Relaxed crystal structures

Co2SiO4 (Fd-3m), relaxed in r2SCAN+U:
{"group": "Fd-3m", "origin": 2, "cell": {"a": 8.152}, "sites": [["Co", "16c", 0, 0, 0], ["Si", "8b", 0.375, 0.375, 0.375], ["O", "32e", 0.2578, 0.2578, 0.2578]]}

CoFe2O4 (Fd-3m), relaxed in r2SCAN+U:
{"group": "Fd-3m", "origin": 2, "cell": {"a": 8.453}, "sites": [["Fe", "16c", 0, 0, 0], ["Co", "8b", 0.375, 0.375, 0.375], ["O", "32e", 0.2402, 0.2402, 0.2402]]}

Ca2CoO4 (Fd-3m), relaxed in r2SCAN+U:
{"group": "Fd-3m", "origin": 2, "cell": {"a": 9.035}, "sites": [["Ca", "16c", 0, 0, 0], ["Co", "8b", 0.375, 0.375, 0.375], ["O", "32e", 0.2581, 0.2581, 0.2581]]}

Ca2GeO4 (Fd-3m), relaxed in r2SCAN+U:
{"group": "Fd-3m", "origin": 2, "cell": {"a": 8.975}, "sites": [["Ca", "16c", 0, 0, 0], ["Ge", "8b", 0.375, 0.375, 0.375], ["O", "32e", 0.2597, 0.2597, 0.2597]]}

Cd2GeO4 (Fd-3m), relaxed in r2SCAN+U:
{"group": "Fd-3m", "origin": 2, "cell": {"a": 8.883}, "sites": [["Cd", "16c", 0, 0, 0], ["Ge", "8b", 0.375, 0.375, 0.375], ["O", "32e", 0.2592, 0.2592, 0.2592]]}

CoCr2O4 (Fd-3m), relaxed in r2SCAN+U:
{"group": "Fd-3m", "origin": 2, "cell": {"a": 8.351}, "sites": [["Cr", "16c", 0, 0, 0], ["Co", "8b", 0.375, 0.375, 0.375], ["O", "32e", 0.2381, 0.2381, 0.2381]]}

LiCoGeO4 (Imma), no spin, relaxed in r2SCAN+U:
{"group": "Imma", "cell": {"a": 5.694, "b": 5.714, "c": 8.015}, "sites": [["Li", "4e", 0, 0.25, 0.6272], ["Co", "4c", 0.25, 0.25, 0.25], ["Ge", "4a", 0, 0, 0], ["O", "8h", 0, 0.0259, 0.2332], ["O", "8i", 0.2246, 0.25, 0.0104]]}
